Relaxed structures: F-43m CdSe(110) on I-42d CdSnAs2(110)

2 cells of CdSe(110) on 1 of CdSnAs2(110), with [1-1-2] along [1-11]; the film is strained by +0.2% and −1.9% in the plane and +1.1% along its normal. The learned potential PET-MAD placed the film on the substrate, for up to three pairs of terminations. DFT then relaxed up to 6 Å on each side of the interface, with the rest of the substrate held and the rest of the film rigid, and the same atoms of each slab alone.

The strained slab of F-43m CdSe(110) alone (22 Cd and 22 Se atoms), relaxed in r2SCAN+rVV10:
44
Lattice="7.3937 0 0 -2.3263 7.0182 0 0 0 35.84" pbc="T T F"
Se 3.438 2.828 6.817
Se -1.421 6.337 6.818
Cd 3.147 0.368 7.548
Cd 5.68 3.877 7.548
Cd 7.225 0.091 9.077
Cd 2.366 3.599 9.077
Se -0.131 2.733 9.25
Se 2.402 6.241 9.251
Se 3.542 2.749 11.334
Se -1.318 6.26 11.333
Cd 3.504 0.107 11.422
Cd 6.038 3.616 11.422
Cd 7.236 0.082 13.555
Se -0.117 2.721 13.554
Cd 2.376 3.591 13.555
Se 2.417 6.23 13.554
Cd 3.539 0.082 15.739
Se 3.58 2.721 15.737
Cd 6.073 3.591 15.739
Se -1.28 6.23 15.737
Cd 7.236 0.082 17.922
Se -0.117 2.721 17.92
Cd 2.376 3.591 17.922
Se 2.417 6.23 17.92
Cd 3.539 0.082 20.105
Se 3.58 2.721 20.104
Cd 6.073 3.591 20.105
Se -1.28 6.23 20.104
Cd 7.236 0.082 22.289
Se -0.117 2.721 22.287
Cd 2.376 3.591 22.289
Se 2.417 6.23 22.287
Cd 3.505 0.109 24.419
Cd 6.039 3.618 24.419
Se 3.544 2.749 24.504
Se -1.316 6.258 24.504
Se -0.127 2.727 26.591
Se 2.407 6.236 26.591
Cd 7.226 0.088 26.764
Cd 2.366 3.597 26.764
Cd 3.145 0.366 28.291
Cd 5.679 3.875 28.291
Se 3.434 2.826 29.023
Se -1.426 6.335 29.023
